Relaxed structures from a DFT study of the reaction H* + Cl* → HCl(g) (recombinative desorption) at the two atoms of one dimer (Ge-H and Sn-Cl) on otherwise clean Ge(001)-2×1

They can include metastable forms and reference structures, such as a clean host or a free molecule. Learned potentials proposed many of the starting structures, and made any amorphous part.

A slab (ClGe111H33Sn), relaxed in r2SCAN+rVV10 with the first 64 atoms held:
146
Lattice="16.001 0 0 0 16.001 0 0 0 25" pbc="T T F"
H 2 0.829 6
H 6 0.829 6
H 10.001 0.829 6
H 14.001 0.829 6
H 2 3.171 6
H 6 3.171 6
H 10.001 3.171 6
H 14.001 3.171 6
H 2 4.829 6
H 6 4.829 6
H 10.001 4.829 6
H 14.001 4.829 6
H 2 7.171 6
H 6 7.171 6
H 10.001 7.171 6
H 14.001 7.171 6
H 2 8.83 6
H 6 8.83 6
H 10.001 8.83 6
H 14.001 8.83 6
H 2 11.172 6
H 6 11.172 6
H 10.001 11.172 6
H 14.001 11.172 6
H 2 12.83 6
H 6 12.83 6
H 10.001 12.83 6
H 14.001 12.83 6
H 2 15.172 6
H 6 15.172 6
H 10.001 15.172 6
H 14.001 15.172 6
Ge 2 2 7
Ge 6 2 7
Ge 10.001 2 7
Ge 14.001 2 7
Ge 2 6 7
Ge 6 6 7
Ge 10.001 6 7
Ge 14.001 6 7
Ge 2 10.001 7
Ge 6 10.001 7
Ge 10.001 10.001 7
Ge 14.001 10.001 7
Ge 2 14.001 7
Ge 6 14.001 7
Ge 10.001 14.001 7
Ge 14.001 14.001 7
Ge 0 2 8.414
Ge 4 2 8.414
Ge 8.001 2 8.414
Ge 12.001 2 8.414
Ge 0 6 8.414
Ge 4 6 8.414
Ge 8.001 6 8.414
Ge 12.001 6 8.414
Ge 0 10.001 8.414
Ge 4 10.001 8.414
Ge 8.001 10.001 8.414
Ge 12.001 10.001 8.414
Ge 0 14.001 8.414
Ge 4 14.001 8.414
Ge 8.001 14.001 8.414
Ge 12.001 14.001 8.414
Ge 4.064 0 9.823
Ge 7.992 0 9.83
Ge 12.067 0.001 9.825
Ge 15.99 0 9.826
Ge 4.015 4 9.821
Ge 7.941 3.999 9.826
Ge 12.008 3.999 9.825
Ge 15.946 3.997 9.816
Ge 4.063 8.001 9.825
Ge 7.981 8 9.825
Ge 12.046 8 9.824
Ge 15.987 8.002 9.829
Ge 4.017 12.002 9.822
Ge 7.943 12.001 9.826
Ge 12.01 12.003 9.823
Ge 15.946 12.005 9.817
Ge 2.034 0.002 11.146
Ge 1.971 4.002 11.143
Ge 2.033 8.002 11.146
Ge 1.97 12.003 11.142
Ge 9.97 4.01 11.158
Ge 10.019 7.998 11.152
Ge 9.973 11.978 11.154
Ge 10.04 15.997 11.156
Ge 6.03 0.001 11.331
Ge 14.033 0.001 11.331
Ge 5.969 4.002 11.326
Ge 13.978 3.985 11.31
Ge 6.027 8.001 11.336
Ge 14.015 8.003 11.323
Ge 5.97 12.001 11.325
Ge 13.978 12.018 11.31
Ge 2 2.004 12.531
Ge 9.994 2.003 12.547
Ge 1.999 6 12.534
Ge 9.956 6.007 12.539
Ge 1.998 10.005 12.533
Ge 9.958 9.987 12.543
Ge 2 14.001 12.534
Ge 9.995 13.985 12.537
Ge 5.991 2.002 12.788
Ge 14.005 2 12.791
Ge 6.004 5.99 12.792
Ge 14.033 5.982 12.756
Ge 6.006 10.012 12.789
Ge 14.031 10.021 12.757
Ge 5.996 14.001 12.787
Ge 14.005 14.004 12.794
Ge 11.922 1.831 14.138
Ge 3.908 1.873 14.13
Ge 0.09 2.128 14.127
Ge 8.071 2.129 14.14
Ge 0.091 5.863 14.131
Ge 8.087 5.898 14.128
Ge 11.935 5.931 14.051
Ge 3.914 6.129 14.123
Ge 3.918 9.873 14.117
Ge 0.089 10.135 14.131
Ge 8.086 10.103 14.128
Ge 11.933 10.075 14.057
Ge 0.089 13.868 14.134
Ge 8.079 13.877 14.126
Ge 3.913 14.131 14.129
Ge 11.919 14.177 14.135
Ge 8.98 0.005 14.919
Ge 10.947 3.899 14.925
Ge 3.011 4.005 14.918
Ge 0.984 8 14.91
Ge 3.015 11.999 14.911
Ge 10.945 12.11 14.924
Ge 0.989 15.997 14.915
Ge 8.463 8 15.345
Sn 11.13 8 15.458
Ge 3.377 0 15.744
Ge 0.617 3.995 15.748
Ge 8.569 4.014 15.748
Ge 3.374 8.003 15.731
Ge 8.566 11.995 15.743
Ge 11.368 0.003 15.756
Ge 0.623 11.999 15.754
H 7.906 8.001 16.778
Cl 12.111 7.99 17.613

A slab (Ge111H32Sn), relaxed in r2SCAN+rVV10 with the first 64 atoms held:
144
Lattice="16.001 0 0 0 16.001 0 0 0 25" pbc="T T F"
H 2 0.829 6
H 6 0.829 6
H 10.001 0.829 6
H 14.001 0.829 6
H 2 3.171 6
H 6 3.171 6
H 10.001 3.171 6
H 14.001 3.171 6
H 2 4.829 6
H 6 4.829 6
H 10.001 4.829 6
H 14.001 4.829 6
H 2 7.171 6
H 6 7.171 6
H 10.001 7.171 6
H 14.001 7.171 6
H 2 8.83 6
H 6 8.83 6
H 10.001 8.83 6
H 14.001 8.83 6
H 2 11.172 6
H 6 11.172 6
H 10.001 11.172 6
H 14.001 11.172 6
H 2 12.83 6
H 6 12.83 6
H 10.001 12.83 6
H 14.001 12.83 6
H 2 15.172 6
H 6 15.172 6
H 10.001 15.172 6
H 14.001 15.172 6
Ge 2 2 7
Ge 6 2 7
Ge 10.001 2 7
Ge 14.001 2 7
Ge 2 6 7
Ge 6 6 7
Ge 10.001 6 7
Ge 14.001 6 7
Ge 2 10.001 7
Ge 6 10.001 7
Ge 10.001 10.001 7
Ge 14.001 10.001 7
Ge 2 14.001 7
Ge 6 14.001 7
Ge 10.001 14.001 7
Ge 14.001 14.001 7
Ge 0 2 8.414
Ge 4 2 8.414
Ge 8.001 2 8.414
Ge 12.001 2 8.414
Ge 0 6 8.414
Ge 4 6 8.414
Ge 8.001 6 8.414
Ge 12.001 6 8.414
Ge 0 10.001 8.414
Ge 4 10.001 8.414
Ge 8.001 10.001 8.414
Ge 12.001 10.001 8.414
Ge 0 14.001 8.414
Ge 4 14.001 8.414
Ge 8.001 14.001 8.414
Ge 12.001 14.001 8.414
Ge 4.065 0 9.822
Ge 7.986 0 9.825
Ge 12.064 0 9.823
Ge 15.989 0 9.826
Ge 4.022 4 9.825
Ge 7.943 4.001 9.828
Ge 12.01 3.999 9.825
Ge 15.946 3.998 9.819
Ge 4.067 8 9.823
Ge 7.978 8.001 9.825
Ge 12.043 8 9.82
Ge 15.99 8.001 9.827
Ge 4.022 12 9.825
Ge 7.944 12.001 9.828
Ge 12.01 12.002 9.824
Ge 15.946 12.003 9.819
Ge 2.034 0.001 11.144
Ge 10.034 -0.001 11.145
Ge 1.973 4 11.141
Ge 2.035 8.002 11.146
Ge 1.974 12.002 11.141
Ge 9.974 4.005 11.16
Ge 10.02 8.001 11.151
Ge 9.975 11.993 11.159
Ge 6.028 0 11.33
Ge 14.03 0 11.33
Ge 5.975 4.01 11.335
Ge 13.976 3.986 11.314
Ge 6.023 8 11.339
Ge 14.013 8.002 11.314
Ge 5.976 11.992 11.335
Ge 13.976 12.017 11.314
Ge 1.999 2.002 12.533
Ge 9.993 1.994 12.543
Ge 2.002 5.998 12.532
Ge 9.93 6.009 12.545
Ge 2.004 10.005 12.534
Ge 9.93 9.992 12.546
Ge 2.001 14.001 12.531
Ge 9.993 14.003 12.54
Ge 5.995 2.002 12.786
Ge 14.002 1.999 12.794
Ge 6.026 6 12.807
Ge 14.033 5.993 12.758
Ge 6.026 10 12.806
Ge 14.033 10.01 12.758
Ge 5.996 14 12.786
Ge 14.002 14.003 12.796
Ge 11.917 1.829 14.137
Ge 3.912 1.874 14.128
Ge 0.088 2.127 14.129
Ge 8.072 2.131 14.137
Ge 0.093 5.865 14.132
Ge 11.944 5.929 14.087
Ge 3.922 6.132 14.119
Ge 3.924 9.87 14.12
Ge 0.094 10.132 14.132
Ge 11.943 10.08 14.087
Ge 0.091 13.869 14.129
Ge 8.075 13.871 14.135
Ge 3.911 14.128 14.127
Ge 11.915 14.176 14.136
Ge 8.093 6.008 14.185
Ge 8.093 9.994 14.186
Ge 8.972 0.002 14.928
Ge 10.918 3.897 14.908
Ge 3.015 4.007 14.912
Ge 0.989 7.998 14.914
Ge 3.02 11.994 14.917
Ge 10.915 12.11 14.911
Ge 0.99 15.999 14.913
Sn 10.74 8.005 15.168
Ge 3.378 0 15.739
Ge 0.623 3.994 15.747
Ge 8.558 4.037 15.716
Ge 3.379 8.001 15.732
Ge 0.625 12.003 15.747
Ge 8.553 11.967 15.719
Ge 11.368 0.002 15.762
Ge 8.141 8 15.774

A slab (ClGe111H33Sn), relaxed in r2SCAN+rVV10 with the first 64 atoms held:
146
Lattice="16.001 0 0 0 16.001 0 0 0 25" pbc="T T F"
H 2 0.829 6
H 6 0.829 6
H 10.001 0.829 6
H 14.001 0.829 6
H 2 3.171 6
H 6 3.171 6
H 10.001 3.171 6
H 14.001 3.171 6
H 2 4.829 6
H 6 4.829 6
H 10.001 4.829 6
H 14.001 4.829 6
H 2 7.171 6
H 6 7.171 6
H 10.001 7.171 6
H 14.001 7.171 6
H 2 8.83 6
H 6 8.83 6
H 10.001 8.83 6
H 14.001 8.83 6
H 2 11.172 6
H 6 11.172 6
H 10.001 11.172 6
H 14.001 11.172 6
H 2 12.83 6
H 6 12.83 6
H 10.001 12.83 6
H 14.001 12.83 6
H 2 15.172 6
H 6 15.172 6
H 10.001 15.172 6
H 14.001 15.172 6
Ge 2 2 7
Ge 6 2 7
Ge 10.001 2 7
Ge 14.001 2 7
Ge 2 6 7
Ge 6 6 7
Ge 10.001 6 7
Ge 14.001 6 7
Ge 2 10.001 7
Ge 6 10.001 7
Ge 10.001 10.001 7
Ge 14.001 10.001 7
Ge 2 14.001 7
Ge 6 14.001 7
Ge 10.001 14.001 7
Ge 14.001 14.001 7
Ge 0 2 8.414
Ge 4 2 8.414
Ge 8.001 2 8.414
Ge 12.001 2 8.414
Ge 0 6 8.414
Ge 4 6 8.414
Ge 8.001 6 8.414
Ge 12.001 6 8.414
Ge 0 10.001 8.414
Ge 4 10.001 8.414
Ge 8.001 10.001 8.414
Ge 12.001 10.001 8.414
Ge 0 14.001 8.414
Ge 4 14.001 8.414
Ge 8.001 14.001 8.414
Ge 12.001 14.001 8.414
Ge 4.012 0 9.826
Ge 7.935 0 9.823
Ge 12.01 -0.001 9.828
Ge 15.937 0 9.822
Ge 4.057 3.998 9.819
Ge 7.986 3.998 9.82
Ge 12.058 4 9.826
Ge 15.989 3.999 9.82
Ge 4.015 8 9.826
Ge 7.959 8 9.832
Ge 12.022 8 9.826
Ge 15.935 8 9.83
Ge 4.057 12.003 9.819
Ge 7.987 12.004 9.82
Ge 12.058 12 9.826
Ge 15.99 12.004 9.82
Ge 1.966 0.002 11.144
Ge 2.031 4.003 11.144
Ge 10.021 4.011 11.147
Ge 1.969 8.002 11.147
Ge 2.031 12.004 11.144
Ge 10.022 11.992 11.148
Ge 9.961 0 11.15
Ge 9.991 8.001 11.166
Ge 5.97 -0.001 11.33
Ge 13.973 0 11.327
Ge 6.025 3.989 11.315
Ge 14.036 3.996 11.319
Ge 5.982 8 11.322
Ge 13.968 8 11.346
Ge 6.025 12.01 11.315
Ge 14.036 12.004 11.32
Ge 1.999 2.003 12.532
Ge 10.004 2.007 12.532
Ge 2.001 6.001 12.538
Ge 10.046 5.994 12.545
Ge 2.002 10.004 12.533
Ge 10.045 10.008 12.544
Ge 2 14.003 12.535
Ge 10.004 13.995 12.537
Ge 5.997 2 12.791
Ge 14.006 1.998 12.786
Ge 5.982 5.988 12.766
Ge 14.006 5.978 12.791
Ge 5.982 10.011 12.767
Ge 14.006 10.022 12.792
Ge 5.997 13.999 12.789
Ge 14.006 14.002 12.785
Ge 0.089 1.869 14.13
Ge 8.085 1.859 14.127
Ge 3.91 2.127 14.127
Ge 11.919 2.11 14.122
Ge 11.928 5.783 14.118
Ge 3.914 5.865 14.133
Ge 8.081 6.017 14.077
Ge 0.088 6.125 14.13
Ge 0.089 9.87 14.129
Ge 8.08 9.982 14.076
Ge 3.911 10.13 14.13
Ge 11.927 10.218 14.117
Ge 3.914 13.867 14.13
Ge 11.922 13.889 14.126
Ge 0.087 14.127 14.13
Ge 8.083 14.14 14.13
Ge 11.011 -0.001 14.897
Ge 9.043 3.942 14.946
Ge 0.987 3.997 14.92
Ge 3.014 7.996 14.912
Ge 0.988 11.997 14.918
Ge 9.043 12.056 14.948
Ge 3.012 15.997 14.913
Ge 8.677 8 15.39
Sn 11.356 8.001 15.395
Ge 8.625 0 15.742
Ge 3.381 3.993 15.748
Ge 0.621 7.998 15.746
Ge 3.381 12 15.748
Ge 0.623 15.998 15.743
Ge 11.433 3.951 15.765
Ge 11.433 12.048 15.766
H 7.98 8 16.758
Cl 12.093 8.004 17.649
